Relaxed crystal structures

Sc23SnSe24S24 (P1), relaxed in r2SCAN:
{"group": "P1", "cell": {"a": 15.645, "b": 15.542, "c": 14.03, "alpha": 69.92, "beta": 76.81, "gamma": 87.71}, "sites": [["Sn", "1a", 0.0464, 0.0598, 0.0876], ["Sn", "1a", 0.5453, 0.3931, 0.575], ["Sc", "1a", 0.3017, 0.0574, 0.0892], ["Sc", "1a", 0.5518, 0.0579, 0.0877], ["Sc", "1a", 0.8, 0.0561, 0.0908], ["Sc", "1a", 0.0526, 0.3934, 0.0871], ["Sc", "1a", 0.3012, 0.3921, 0.0876], ["Sc", "1a", 0.5507, 0.391, 0.0878], ["Sc", "1a", 0.8015, 0.3918, 0.092], ["Sc", "1a", 0.052, 0.7243, 0.0871], ["Sc", "1a", 0.3007, 0.7253, 0.0893], ["Sc", "1a", 0.5506, 0.7252, 0.0891], ["Sc", "1a", 0.8006, 0.7241, 0.0893], ["Sc", "1a", 0.0516, 0.057, 0.5907], ["Sc", "1a", 0.3008, 0.0563, 0.5903], ["Sc", "1a", 0.5502, 0.0537, 0.5896], ["Sc", "1a", 0.8011, 0.0576, 0.5898], ["Sc", "1a", 0.0513, 0.391, 0.5892], ["Sc", "1a", 0.2969, 0.3902, 0.5886], ["Sc", "1a", 0.8024, 0.3902, 0.5933], ["Sc", "1a", 0.0508, 0.7244, 0.5907], ["Sc", "1a", 0.3012, 0.7243, 0.5902], ["Sc", "1a", 0.5525, 0.7271, 0.591], ["Sc", "1a", 0.8012, 0.7245, 0.5895], ["Sc", "1a", 0.1976, 0.2741, 0.4104], ["Sc", "1a", 0.4464, 0.2718, 0.4049], ["Sc", "1a", 0.7002, 0.2739, 0.4095], ["Sc", "1a", 0.9492, 0.2747, 0.4122], ["Sc", "1a", 0.1986, 0.6094, 0.4103], ["Sc", "1a", 0.4484, 0.6141, 0.4069], ["Sc", "1a", 0.7018, 0.6154, 0.4088], ["Sc", "1a", 0.9503, 0.6088, 0.411], ["Sc", "1a", 0.198, 0.9393, 0.4151], ["Sc", "1a", 0.4499, 0.942, 0.4094], ["Sc", "1a", 0.707, 0.9477, 0.404], ["Sc", "1a", 0.9507, 0.9422, 0.4124], ["Sc", "1a", 0.1984, 0.2762, 0.9108], ["Sc", "1a", 0.4471, 0.2753, 0.9115], ["Sc", "1a", 0.706, 0.2746, 0.9176], ["Sc", "1a", 0.95, 0.2773, 0.9093], ["Sc", "1a", 0.1995, 0.6099, 0.9108], ["Sc", "1a", 0.4495, 0.6096, 0.9107], ["Sc", "1a", 0.6985, 0.6098, 0.9116], ["Sc", "1a", 0.9477, 0.6092, 0.911], ["Sc", "1a", 0.199, 0.9425, 0.9102], ["Sc", "1a", 0.4488, 0.9431, 0.9104], ["Sc", "1a", 0.6991, 0.943, 0.9095], ["Sc", "1a", 0.9485, 0.9413, 0.9096], ["Se", "1a", 0.0979, 0.2575, 0.2627], ["Se", "1a", 0.3482, 0.2575, 0.2609], ["Se", "1a", 0.5987, 0.2585, 0.2576], ["Se", "1a", 0.8466, 0.2561, 0.2643], ["Se", "1a", 0.0992, 0.5913, 0.2616], ["Se", "1a", 0.3495, 0.5931, 0.2616], ["Se", "1a", 0.5981, 0.5936, 0.2609], ["Se", "1a", 0.8469, 0.5898, 0.263], ["Se", "1a", 0.1054, 0.9191, 0.2782], ["Se", "1a", 0.3513, 0.9244, 0.2635], ["Se", "1a", 0.5977, 0.9254, 0.2596], ["Se", "1a", 0.8474, 0.921, 0.2592], ["Se", "1a", 0.1008, 0.259, 0.7607], ["Se", "1a", 0.3483, 0.2594, 0.7634], ["Se", "1a", 0.5944, 0.2729, 0.7467], ["Se", "1a", 0.8507, 0.2572, 0.7623], ["Se", "1a", 0.0979, 0.5926, 0.7622], ["Se", "1a", 0.3481, 0.5932, 0.762], ["Se", "1a", 0.5996, 0.5929, 0.7623], ["Se", "1a", 0.8469, 0.5917, 0.763], ["Se", "1a", 0.0995, 0.9254, 0.7607], ["Se", "1a", 0.3496, 0.9254, 0.7624], ["Se", "1a", 0.5987, 0.9255, 0.7621], ["Se", "1a", 0.8475, 0.9244, 0.7621], ["Se", "1a", 0.1601, 0.07, 0.2446], ["Se", "1a", 0.4041, 0.0751, 0.2358], ["Se", "1a", 0.6493, 0.0753, 0.2365], ["Se", "1a", 0.8802, 0.0699, 0.2585], ["Se", "1a", 0.1511, 0.4079, 0.2369], ["Se", "1a", 0.4003, 0.4083, 0.2359], ["Se", "1a", 0.6504, 0.407, 0.2408], ["Se", "1a", 0.9009, 0.4061, 0.2397], ["Se", "1a", 0.1511, 0.7417, 0.2392], ["Se", "1a", 0.4009, 0.7441, 0.2378], ["Se", "1a", 0.6517, 0.7429, 0.2381], ["Se", "1a", 0.9016, 0.7391, 0.2387], ["Se", "1a", 0.1518, 0.075, 0.7389], ["Se", "1a", 0.4033, 0.0753, 0.7362], ["Se", "1a", 0.6515, 0.0756, 0.737], ["Se", "1a", 0.9006, 0.0747, 0.7364], ["Se", "1a", 0.1516, 0.41, 0.7364], ["Se", "1a", 0.4032, 0.4101, 0.7285], ["Se", "1a", 0.6623, 0.4044, 0.7512], ["Se", "1a", 0.9019, 0.4083, 0.7376], ["Se", "1a", 0.152, 0.7417, 0.739], ["Se", "1a", 0.4024, 0.742, 0.7394], ["Se", "1a", 0.6514, 0.7433, 0.7382], ["Se", "1a", 0.9008, 0.7413, 0.7383], ["S", "1a", 0.0514, 0.2481, 0.0332], ["S", "1a", 0.3006, 0.2403, 0.0382], ["S", "1a", 0.5526, 0.2406, 0.0333], ["S", "1a", 0.805, 0.2392, 0.042], ["S", "1a", 0.0512, 0.5734, 0.0372], ["S", "1a", 0.3018, 0.573, 0.0381], ["S", "1a", 0.5505, 0.5726, 0.0385], ["S", "1a", 0.8, 0.5734, 0.0392], ["S", "1a", 0.0516, 0.9013, 0.033], ["S", "1a", 0.3011, 0.9064, 0.0382], ["S", "1a", 0.5513, 0.907, 0.0366], ["S", "1a", 0.8004, 0.9058, 0.037], ["S", "1a", 0.051, 0.2395, 0.5389], ["S", "1a", 0.301, 0.2396, 0.5364], ["S", "1a", 0.5481, 0.2382, 0.5317], ["S", "1a", 0.8002, 0.2408, 0.5382], ["S", "1a", 0.0512, 0.5725, 0.5383], ["S", "1a", 0.3023, 0.5723, 0.5362], ["S", "1a", 0.5518, 0.5737, 0.5363], ["S", "1a", 0.8022, 0.5734, 0.5374], ["S", "1a", 0.0492, 0.9052, 0.5436], ["S", "1a", 0.3035, 0.9046, 0.5399], ["S", "1a", 0.5553, 0.9074, 0.5336], ["S", "1a", 0.8017, 0.9063, 0.5383], ["S", "1a", 0.1993, 0.0928, 0.4646], ["S", "1a", 0.4481, 0.0921, 0.4616], ["S", "1a", 0.6974, 0.095, 0.4639], ["S", "1a", 0.9497, 0.094, 0.4633], ["S", "1a", 0.1984, 0.4271, 0.4604], ["S", "1a", 0.4466, 0.4292, 0.4519], ["S", "1a", 0.697, 0.4282, 0.464], ["S", "1a", 0.9486, 0.4268, 0.4631], ["S", "1a", 0.1993, 0.7576, 0.466], ["S", "1a", 0.4504, 0.7595, 0.4637], ["S", "1a", 0.6991, 0.7613, 0.4627], ["S", "1a", 0.9493, 0.7601, 0.4629], ["S", "1a", 0.2038, 0.0963, 0.9569], ["S", "1a", 0.4499, 0.0952, 0.9601], ["S", "1a", 0.6998, 0.0953, 0.9599], ["S", "1a", 0.9432, 0.0963, 0.955], ["S", "1a", 0.201, 0.4291, 0.9595], ["S", "1a", 0.449, 0.4274, 0.9598], ["S", "1a", 0.7002, 0.4275, 0.9659], ["S", "1a", 0.9475, 0.4295, 0.9622], ["S", "1a", 0.2008, 0.76, 0.9614], ["S", "1a", 0.4488, 0.7608, 0.9627], ["S", "1a", 0.6982, 0.7606, 0.9625], ["S", "1a", 0.9477, 0.7593, 0.9619]]}

PbSc23Se24S24 (P1), relaxed in r2SCAN:
{"group": "P1", "cell": {"a": 15.662, "b": 15.537, "c": 14.045, "alpha": 70.2, "beta": 77.09, "gamma": 87.76}, "sites": [["Pb", "1a", 0.0511, 0.063, 0.0809], ["Pb", "1a", 0.545, 0.3925, 0.5931], ["Sc", "1a", 0.3057, 0.0589, 0.0896], ["Sc", "1a", 0.5523, 0.0571, 0.0917], ["Sc", "1a", 0.7995, 0.0569, 0.0894], ["Sc", "1a", 0.0532, 0.3935, 0.0872], ["Sc", "1a", 0.3036, 0.3926, 0.0894], ["Sc", "1a", 0.5526, 0.3911, 0.0911], ["Sc", "1a", 0.8014, 0.3914, 0.0907], ["Sc", "1a", 0.0526, 0.7237, 0.0873], ["Sc", "1a", 0.3021, 0.7253, 0.0896], ["Sc", "1a", 0.5522, 0.7247, 0.0897], ["Sc", "1a", 0.8013, 0.7243, 0.0882], ["Sc", "1a", 0.0519, 0.0575, 0.5904], ["Sc", "1a", 0.301, 0.0569, 0.5902], ["Sc", "1a", 0.5527, 0.0573, 0.5863], ["Sc", "1a", 0.802, 0.0582, 0.5893], ["Sc", "1a", 0.0513, 0.3909, 0.5885], ["Sc", "1a", 0.2981, 0.39, 0.5889], ["Sc", "1a", 0.8025, 0.3927, 0.5868], ["Sc", "1a", 0.0518, 0.7238, 0.5906], ["Sc", "1a", 0.3009, 0.724, 0.59], ["Sc", "1a", 0.5534, 0.7269, 0.5864], ["Sc", "1a", 0.8025, 0.7249, 0.5895], ["Sc", "1a", 0.1967, 0.2748, 0.4114], ["Sc", "1a", 0.4459, 0.2743, 0.4101], ["Sc", "1a", 0.6975, 0.2767, 0.4119], ["Sc", "1a", 0.9476, 0.2756, 0.4118], ["Sc", "1a", 0.1977, 0.609, 0.411], ["Sc", "1a", 0.4462, 0.6102, 0.4096], ["Sc", "1a", 0.6998, 0.6104, 0.4097], ["Sc", "1a", 0.9489, 0.6093, 0.4106], ["Sc", "1a", 0.1989, 0.9402, 0.4146], ["Sc", "1a", 0.4468, 0.9412, 0.4113], ["Sc", "1a", 0.6982, 0.9422, 0.4123], ["Sc", "1a", 0.9491, 0.9406, 0.4163], ["Sc", "1a", 0.2096, 0.2858, 0.9018], ["Sc", "1a", 0.4505, 0.2754, 0.9149], ["Sc", "1a", 0.6984, 0.2732, 0.9171], ["Sc", "1a", 0.9486, 0.28, 0.9061], ["Sc", "1a", 0.1989, 0.6102, 0.9116], ["Sc", "1a", 0.4496, 0.6089, 0.9116], ["Sc", "1a", 0.6974, 0.6082, 0.9113], ["Sc", "1a", 0.9471, 0.6088, 0.9108], ["Sc", "1a", 0.2014, 0.9423, 0.9085], ["Sc", "1a", 0.449, 0.9414, 0.9123], ["Sc", "1a", 0.6978, 0.9413, 0.9111], ["Sc", "1a", 0.947, 0.9404, 0.9074], ["Se", "1a", 0.0973, 0.2585, 0.2633], ["Se", "1a", 0.3467, 0.2577, 0.2644], ["Se", "1a", 0.5981, 0.259, 0.2625], ["Se", "1a", 0.8458, 0.2588, 0.2661], ["Se", "1a", 0.0987, 0.5925, 0.2621], ["Se", "1a", 0.3464, 0.5931, 0.2613], ["Se", "1a", 0.5975, 0.5926, 0.2624], ["Se", "1a", 0.8488, 0.5938, 0.2619], ["Se", "1a", 0.1015, 0.9234, 0.2743], ["Se", "1a", 0.351, 0.9237, 0.2646], ["Se", "1a", 0.6003, 0.9252, 0.2632], ["Se", "1a", 0.8479, 0.9258, 0.2634], ["Se", "1a", 0.0969, 0.2596, 0.7592], ["Se", "1a", 0.3484, 0.2539, 0.759], ["Se", "1a", 0.6047, 0.2523, 0.7812], ["Se", "1a", 0.8499, 0.2589, 0.7638], ["Se", "1a", 0.097, 0.5921, 0.763], ["Se", "1a", 0.3449, 0.5916, 0.7638], ["Se", "1a", 0.5986, 0.5908, 0.7633], ["Se", "1a", 0.8475, 0.5914, 0.7636], ["Se", "1a", 0.099, 0.925, 0.7607], ["Se", "1a", 0.349, 0.9237, 0.7631], ["Se", "1a", 0.5981, 0.9245, 0.7636], ["Se", "1a", 0.848, 0.9244, 0.763], ["Se", "1a", 0.1622, 0.0716, 0.2443], ["Se", "1a", 0.4033, 0.0748, 0.2366], ["Se", "1a", 0.6525, 0.0756, 0.2383], ["Se", "1a", 0.9002, 0.0735, 0.2425], ["Se", "1a", 0.1516, 0.4084, 0.2369], ["Se", "1a", 0.4002, 0.4087, 0.2345], ["Se", "1a", 0.6508, 0.4088, 0.2388], ["Se", "1a", 0.9036, 0.408, 0.236], ["Se", "1a", 0.1518, 0.7426, 0.237], ["Se", "1a", 0.4013, 0.7426, 0.237], ["Se", "1a", 0.6526, 0.7422, 0.2364], ["Se", "1a", 0.9054, 0.7426, 0.2352], ["Se", "1a", 0.1515, 0.0744, 0.7392], ["Se", "1a", 0.4041, 0.0729, 0.7374], ["Se", "1a", 0.6525, 0.0744, 0.7377], ["Se", "1a", 0.9005, 0.0754, 0.7362], ["Se", "1a", 0.149, 0.4092, 0.7362], ["Se", "1a", 0.3777, 0.4024, 0.7617], ["Se", "1a", 0.6615, 0.4032, 0.7455], ["Se", "1a", 0.9028, 0.4098, 0.7348], ["Se", "1a", 0.1515, 0.7415, 0.7381], ["Se", "1a", 0.4041, 0.7394, 0.7378], ["Se", "1a", 0.6516, 0.7413, 0.7369], ["Se", "1a", 0.9012, 0.7417, 0.7371], ["S", "1a", 0.0575, 0.2518, 0.0255], ["S", "1a", 0.3025, 0.2408, 0.0391], ["S", "1a", 0.5499, 0.2387, 0.0447], ["S", "1a", 0.8048, 0.2388, 0.0403], ["S", "1a", 0.0507, 0.574, 0.037], ["S", "1a", 0.3022, 0.5743, 0.0377], ["S", "1a", 0.5509, 0.5734, 0.039], ["S", "1a", 0.8001, 0.5732, 0.0385], ["S", "1a", 0.0519, 0.902, 0.0308], ["S", "1a", 0.3007, 0.9073, 0.0387], ["S", "1a", 0.5512, 0.9059, 0.0391], ["S", "1a", 0.8014, 0.9051, 0.0374], ["S", "1a", 0.0498, 0.2391, 0.5383], ["S", "1a", 0.2993, 0.2382, 0.5382], ["S", "1a", 0.5504, 0.2328, 0.5328], ["S", "1a", 0.8005, 0.2392, 0.5396], ["S", "1a", 0.0507, 0.5733, 0.5376], ["S", "1a", 0.3001, 0.5728, 0.5383], ["S", "1a", 0.5518, 0.5851, 0.53], ["S", "1a", 0.8019, 0.5742, 0.5375], ["S", "1a", 0.0505, 0.9051, 0.5424], ["S", "1a", 0.3012, 0.9051, 0.5412], ["S", "1a", 0.5511, 0.9066, 0.5373], ["S", "1a", 0.8007, 0.906, 0.5397], ["S", "1a", 0.1987, 0.093, 0.4648], ["S", "1a", 0.4471, 0.0918, 0.4621], ["S", "1a", 0.7014, 0.0933, 0.4609], ["S", "1a", 0.9496, 0.0935, 0.463], ["S", "1a", 0.1976, 0.427, 0.4608], ["S", "1a", 0.4387, 0.4296, 0.4535], ["S", "1a", 0.707, 0.4306, 0.4544], ["S", "1a", 0.9498, 0.4277, 0.4605], ["S", "1a", 0.1987, 0.7591, 0.4641], ["S", "1a", 0.4467, 0.7623, 0.4622], ["S", "1a", 0.702, 0.7624, 0.4607], ["S", "1a", 0.9499, 0.7608, 0.4624], ["S", "1a", 0.2085, 0.099, 0.9541], ["S", "1a", 0.4517, 0.0937, 0.9623], ["S", "1a", 0.6988, 0.0913, 0.9652], ["S", "1a", 0.9428, 0.0961, 0.9521], ["S", "1a", 0.2004, 0.4311, 0.9633], ["S", "1a", 0.4512, 0.428, 0.9625], ["S", "1a", 0.6995, 0.4267, 0.9653], ["S", "1a", 0.9476, 0.4289, 0.962], ["S", "1a", 0.2007, 0.7607, 0.9614], ["S", "1a", 0.4495, 0.7609, 0.9627], ["S", "1a", 0.6987, 0.7601, 0.9616], ["S", "1a", 0.9482, 0.7593, 0.9612]]}

Sc23GeSe24S24 (P1), relaxed in r2SCAN:
{"group": "P1", "cell": {"a": 15.558, "b": 15.534, "c": 14.009, "alpha": 70.28, "beta": 76.84, "gamma": 87.88}, "sites": [["Ge", "1a", 0.0517, 0.0725, 0.0736], ["Ge", "1a", 0.5433, 0.381, 0.5489], ["Sc", "1a", 0.2997, 0.0582, 0.0896], ["Sc", "1a", 0.5524, 0.0559, 0.091], ["Sc", "1a", 0.8047, 0.0569, 0.0921], ["Sc", "1a", 0.0526, 0.3932, 0.0895], ["Sc", "1a", 0.3023, 0.3908, 0.0854], ["Sc", "1a", 0.552, 0.3904, 0.0865], ["Sc", "1a", 0.8022, 0.3897, 0.0902], ["Sc", "1a", 0.0523, 0.7261, 0.0883], ["Sc", "1a", 0.3005, 0.7252, 0.0887], ["Sc", "1a", 0.5504, 0.7249, 0.0892], ["Sc", "1a", 0.8013, 0.7233, 0.0906], ["Sc", "1a", 0.0515, 0.0576, 0.5905], ["Sc", "1a", 0.3005, 0.0567, 0.5905], ["Sc", "1a", 0.5484, 0.0453, 0.5975], ["Sc", "1a", 0.801, 0.0573, 0.5915], ["Sc", "1a", 0.0519, 0.3919, 0.5886], ["Sc", "1a", 0.3004, 0.3932, 0.585], ["Sc", "1a", 0.7997, 0.3881, 0.5975], ["Sc", "1a", 0.0504, 0.7251, 0.5903], ["Sc", "1a", 0.2996, 0.7253, 0.5902], ["Sc", "1a", 0.5519, 0.725, 0.5884], ["Sc", "1a", 0.8014, 0.7243, 0.5906], ["Sc", "1a", 0.1976, 0.2745, 0.4105], ["Sc", "1a", 0.4448, 0.2723, 0.4022], ["Sc", "1a", 0.7025, 0.2739, 0.4069], ["Sc", "1a", 0.949, 0.2751, 0.412], ["Sc", "1a", 0.1989, 0.6103, 0.4087], ["Sc", "1a", 0.4516, 0.6207, 0.4045], ["Sc", "1a", 0.6977, 0.6164, 0.4115], ["Sc", "1a", 0.9486, 0.6077, 0.4122], ["Sc", "1a", 0.1965, 0.941, 0.4115], ["Sc", "1a", 0.4484, 0.9435, 0.4101], ["Sc", "1a", 0.7054, 0.9468, 0.4066], ["Sc", "1a", 0.9511, 0.9432, 0.4102], ["Sc", "1a", 0.1998, 0.2782, 0.9104], ["Sc", "1a", 0.4567, 0.2715, 0.9114], ["Sc", "1a", 0.7006, 0.2724, 0.9113], ["Sc", "1a", 0.9497, 0.2767, 0.9093], ["Sc", "1a", 0.1984, 0.6108, 0.9107], ["Sc", "1a", 0.4501, 0.6083, 0.91], ["Sc", "1a", 0.6985, 0.6077, 0.9115], ["Sc", "1a", 0.9478, 0.6084, 0.9116], ["Sc", "1a", 0.1977, 0.9426, 0.9103], ["Sc", "1a", 0.4494, 0.942, 0.9112], ["Sc", "1a", 0.7004, 0.9414, 0.9131], ["Sc", "1a", 0.9509, 0.9399, 0.9118], ["Se", "1a", 0.0981, 0.2573, 0.2626], ["Se", "1a", 0.348, 0.2557, 0.2621], ["Se", "1a", 0.5999, 0.2577, 0.2607], ["Se", "1a", 0.8483, 0.2537, 0.2633], ["Se", "1a", 0.0991, 0.5914, 0.2622], ["Se", "1a", 0.3494, 0.5943, 0.2593], ["Se", "1a", 0.5989, 0.5947, 0.2605], ["Se", "1a", 0.8447, 0.5884, 0.2653], ["Se", "1a", 0.1034, 0.9205, 0.2745], ["Se", "1a", 0.3501, 0.9255, 0.262], ["Se", "1a", 0.5979, 0.9253, 0.2624], ["Se", "1a", 0.8486, 0.9216, 0.2626], ["Se", "1a", 0.1059, 0.2617, 0.7589], ["Se", "1a", 0.3575, 0.2692, 0.7592], ["Se", "1a", 0.609, 0.2532, 0.77], ["Se", "1a", 0.855, 0.2572, 0.7607], ["Se", "1a", 0.0982, 0.5935, 0.7619], ["Se", "1a", 0.3433, 0.5909, 0.7625], ["Se", "1a", 0.5991, 0.5902, 0.7621], ["Se", "1a", 0.8481, 0.591, 0.7631], ["Se", "1a", 0.1004, 0.9258, 0.7608], ["Se", "1a", 0.35, 0.9256, 0.7609], ["Se", "1a", 0.5999, 0.9214, 0.7649], ["Se", "1a", 0.848, 0.9245, 0.7632], ["Se", "1a", 0.1564, 0.0714, 0.2423], ["Se", "1a", 0.4035, 0.0751, 0.2378], ["Se", "1a", 0.6519, 0.0747, 0.2384], ["Se", "1a", 0.8891, 0.0722, 0.2501], ["Se", "1a", 0.152, 0.408, 0.2363], ["Se", "1a", 0.4001, 0.408, 0.2323], ["Se", "1a", 0.6527, 0.4073, 0.2386], ["Se", "1a", 0.8981, 0.4054, 0.2418], ["Se", "1a", 0.1505, 0.7425, 0.2385], ["Se", "1a", 0.4001, 0.7455, 0.2359], ["Se", "1a", 0.6514, 0.7443, 0.2383], ["Se", "1a", 0.9001, 0.7382, 0.2403], ["Se", "1a", 0.1522, 0.0764, 0.7378], ["Se", "1a", 0.4032, 0.0747, 0.7391], ["Se", "1a", 0.6507, 0.073, 0.7412], ["Se", "1a", 0.9013, 0.0747, 0.7385], ["Se", "1a", 0.157, 0.4131, 0.7332], ["Se", "1a", 0.4431, 0.4104, 0.6971], ["Se", "1a", 0.6591, 0.4031, 0.7466], ["Se", "1a", 0.9045, 0.4089, 0.7372], ["Se", "1a", 0.1505, 0.7436, 0.7386], ["Se", "1a", 0.4021, 0.738, 0.7387], ["Se", "1a", 0.6504, 0.7407, 0.7392], ["Se", "1a", 0.9002, 0.7415, 0.7388], ["S", "1a", 0.0521, 0.2447, 0.0343], ["S", "1a", 0.3038, 0.2401, 0.0362], ["S", "1a", 0.552, 0.2377, 0.042], ["S", "1a", 0.804, 0.2387, 0.0389], ["S", "1a", 0.0505, 0.5726, 0.0392], ["S", "1a", 0.3018, 0.5725, 0.037], ["S", "1a", 0.5502, 0.5716, 0.0388], ["S", "1a", 0.8003, 0.572, 0.0395], ["S", "1a", 0.0521, 0.9032, 0.0366], ["S", "1a", 0.3004, 0.9072, 0.0372], ["S", "1a", 0.5512, 0.9055, 0.0386], ["S", "1a", 0.8032, 0.905, 0.0393], ["S", "1a", 0.0511, 0.2402, 0.539], ["S", "1a", 0.302, 0.2409, 0.537], ["S", "1a", 0.547, 0.2397, 0.5357], ["S", "1a", 0.7992, 0.2418, 0.538], ["S", "1a", 0.0515, 0.5727, 0.538], ["S", "1a", 0.3049, 0.573, 0.5336], ["S", "1a", 0.5494, 0.5804, 0.5347], ["S", "1a", 0.7997, 0.5718, 0.5392], ["S", "1a", 0.0489, 0.906, 0.5428], ["S", "1a", 0.3012, 0.9062, 0.5395], ["S", "1a", 0.5536, 0.9057, 0.5363], ["S", "1a", 0.8017, 0.9072, 0.539], ["S", "1a", 0.1994, 0.094, 0.4634], ["S", "1a", 0.4501, 0.093, 0.4641], ["S", "1a", 0.6941, 0.0949, 0.4676], ["S", "1a", 0.9489, 0.0946, 0.4637], ["S", "1a", 0.2002, 0.4278, 0.459], ["S", "1a", 0.4523, 0.4322, 0.4404], ["S", "1a", 0.6848, 0.4263, 0.4713], ["S", "1a", 0.9469, 0.4264, 0.4643], ["S", "1a", 0.1989, 0.7583, 0.4645], ["S", "1a", 0.4475, 0.7644, 0.4614], ["S", "1a", 0.7007, 0.7627, 0.4621], ["S", "1a", 0.9489, 0.7598, 0.4629], ["S", "1a", 0.2014, 0.0988, 0.9556], ["S", "1a", 0.4501, 0.0927, 0.9631], ["S", "1a", 0.7017, 0.0906, 0.9659], ["S", "1a", 0.9519, 0.0965, 0.9562], ["S", "1a", 0.2003, 0.4287, 0.9594], ["S", "1a", 0.4501, 0.4263, 0.9562], ["S", "1a", 0.7006, 0.4261, 0.9639], ["S", "1a", 0.9499, 0.4281, 0.9623], ["S", "1a", 0.2005, 0.7604, 0.9605], ["S", "1a", 0.4489, 0.7601, 0.9618], ["S", "1a", 0.6991, 0.7593, 0.9635], ["S", "1a", 0.9488, 0.7589, 0.9622]]}

Sc17SnSe18S18 (P1), relaxed in r2SCAN:
{"group": "P1", "cell": {"a": 11.756, "b": 10.371, "c": 21.085, "alpha": 69.77, "beta": 76.6, "gamma": 87.7}, "sites": [["Sn", "1a", 0.0608, 0.0906, 0.0578], ["Sn", "1a", 0.6073, 0.9114, 0.6163], ["Sc", "1a", 0.3997, 0.0848, 0.0605], ["Sc", "1a", 0.7311, 0.084, 0.0617], ["Sc", "1a", 0.0696, 0.5885, 0.0558], ["Sc", "1a", 0.4002, 0.5856, 0.0611], ["Sc", "1a", 0.7325, 0.5858, 0.0601], ["Sc", "1a", 0.0677, 0.0853, 0.3923], ["Sc", "1a", 0.3916, 0.0854, 0.3883], ["Sc", "1a", 0.7365, 0.0857, 0.3918], ["Sc", "1a", 0.0664, 0.5847, 0.393], ["Sc", "1a", 0.4014, 0.5858, 0.3927], ["Sc", "1a", 0.7327, 0.5845, 0.3929], ["Sc", "1a", 0.071, 0.0893, 0.7249], ["Sc", "1a", 0.3989, 0.089, 0.7291], ["Sc", "1a", 0.7388, 0.0931, 0.7294], ["Sc", "1a", 0.0698, 0.5874, 0.7255], ["Sc", "1a", 0.3982, 0.5794, 0.729], ["Sc", "1a", 0.7369, 0.582, 0.7288], ["Sc", "1a", 0.2636, 0.4131, 0.2735], ["Sc", "1a", 0.5962, 0.4126, 0.2761], ["Sc", "1a", 0.9324, 0.4126, 0.2735], ["Sc", "1a", 0.2635, 0.9072, 0.2748], ["Sc", "1a", 0.6081, 0.919, 0.2707], ["Sc", "1a", 0.9328, 0.9119, 0.2745], ["Sc", "1a", 0.2693, 0.4154, 0.6062], ["Sc", "1a", 0.601, 0.4168, 0.605], ["Sc", "1a", 0.9356, 0.4159, 0.6068], ["Sc", "1a", 0.2664, 0.9165, 0.6041], ["Sc", "1a", 0.9393, 0.9173, 0.606], ["Sc", "1a", 0.2686, 0.4152, 0.9403], ["Sc", "1a", 0.5974, 0.4125, 0.9426], ["Sc", "1a", 0.9294, 0.4148, 0.9404], ["Sc", "1a", 0.2673, 0.9144, 0.94], ["Sc", "1a", 0.5969, 0.9132, 0.9428], ["Sc", "1a", 0.9308, 0.9118, 0.9404], ["Se", "1a", 0.1305, 0.3858, 0.174], ["Se", "1a", 0.4637, 0.3865, 0.1758], ["Se", "1a", 0.7912, 0.3857, 0.1767], ["Se", "1a", 0.1374, 0.8766, 0.1852], ["Se", "1a", 0.4655, 0.8857, 0.174], ["Se", "1a", 0.7974, 0.8811, 0.1741], ["Se", "1a", 0.1317, 0.388, 0.5077], ["Se", "1a", 0.467, 0.3848, 0.5086], ["Se", "1a", 0.798, 0.3877, 0.5077], ["Se", "1a", 0.133, 0.8869, 0.5082], ["Se", "1a", 0.4509, 0.8937, 0.4997], ["Se", "1a", 0.7982, 0.8855, 0.5133], ["Se", "1a", 0.1328, 0.3929, 0.839], ["Se", "1a", 0.4662, 0.3879, 0.8414], ["Se", "1a", 0.7972, 0.3882, 0.8413], ["Se", "1a", 0.1342, 0.8922, 0.8375], ["Se", "1a", 0.4661, 0.8903, 0.8404], ["Se", "1a", 0.798, 0.8892, 0.8419], ["Se", "1a", 0.2087, 0.1038, 0.1628], ["Se", "1a", 0.533, 0.1103, 0.1598], ["Se", "1a", 0.8391, 0.1057, 0.1727], ["Se", "1a", 0.1995, 0.6106, 0.1598], ["Se", "1a", 0.5337, 0.6117, 0.1601], ["Se", "1a", 0.8711, 0.6084, 0.1578], ["Se", "1a", 0.197, 0.1149, 0.4919], ["Se", "1a", 0.5424, 0.0896, 0.5029], ["Se", "1a", 0.8692, 0.1117, 0.4914], ["Se", "1a", 0.2042, 0.6107, 0.4933], ["Se", "1a", 0.5343, 0.6104, 0.4929], ["Se", "1a", 0.8708, 0.6098, 0.4934], ["Se", "1a", 0.2012, 0.1158, 0.8256], ["Se", "1a", 0.5363, 0.1135, 0.827], ["Se", "1a", 0.87, 0.115, 0.8231], ["Se", "1a", 0.2039, 0.6165, 0.8247], ["Se", "1a", 0.5375, 0.612, 0.8258], ["Se", "1a", 0.8682, 0.6139, 0.8238], ["S", "1a", 0.069, 0.372, 0.02], ["S", "1a", 0.4009, 0.3585, 0.0265], ["S", "1a", 0.7334, 0.3592, 0.0261], ["S", "1a", 0.0695, 0.8534, 0.0204], ["S", "1a", 0.3998, 0.8584, 0.0261], ["S", "1a", 0.7339, 0.8583, 0.0257], ["S", "1a", 0.0662, 0.3576, 0.3589], ["S", "1a", 0.3985, 0.3554, 0.3606], ["S", "1a", 0.7345, 0.356, 0.3598], ["S", "1a", 0.0645, 0.856, 0.3625], ["S", "1a", 0.4057, 0.8577, 0.3557], ["S", "1a", 0.7351, 0.857, 0.3607], ["S", "1a", 0.071, 0.3611, 0.6909], ["S", "1a", 0.4044, 0.3602, 0.6914], ["S", "1a", 0.736, 0.3639, 0.6908], ["S", "1a", 0.0709, 0.8613, 0.6909], ["S", "1a", 0.4051, 0.8591, 0.6911], ["S", "1a", 0.7396, 0.8589, 0.6973], ["S", "1a", 0.2602, 0.1404, 0.3063], ["S", "1a", 0.5946, 0.1399, 0.3124], ["S", "1a", 0.9325, 0.1396, 0.3084], ["S", "1a", 0.2644, 0.6346, 0.3107], ["S", "1a", 0.5986, 0.6383, 0.3091], ["S", "1a", 0.9303, 0.6381, 0.3092], ["S", "1a", 0.2693, 0.1408, 0.6411], ["S", "1a", 0.6013, 0.1439, 0.646], ["S", "1a", 0.9333, 0.1427, 0.6413], ["S", "1a", 0.2672, 0.6412, 0.6417], ["S", "1a", 0.5985, 0.6414, 0.6429], ["S", "1a", 0.9328, 0.6425, 0.642], ["S", "1a", 0.2711, 0.1443, 0.9713], ["S", "1a", 0.5981, 0.1404, 0.9756], ["S", "1a", 0.9222, 0.145, 0.9699], ["S", "1a", 0.2705, 0.6417, 0.9736], ["S", "1a", 0.5974, 0.641, 0.9755], ["S", "1a", 0.9275, 0.6421, 0.9734]]}
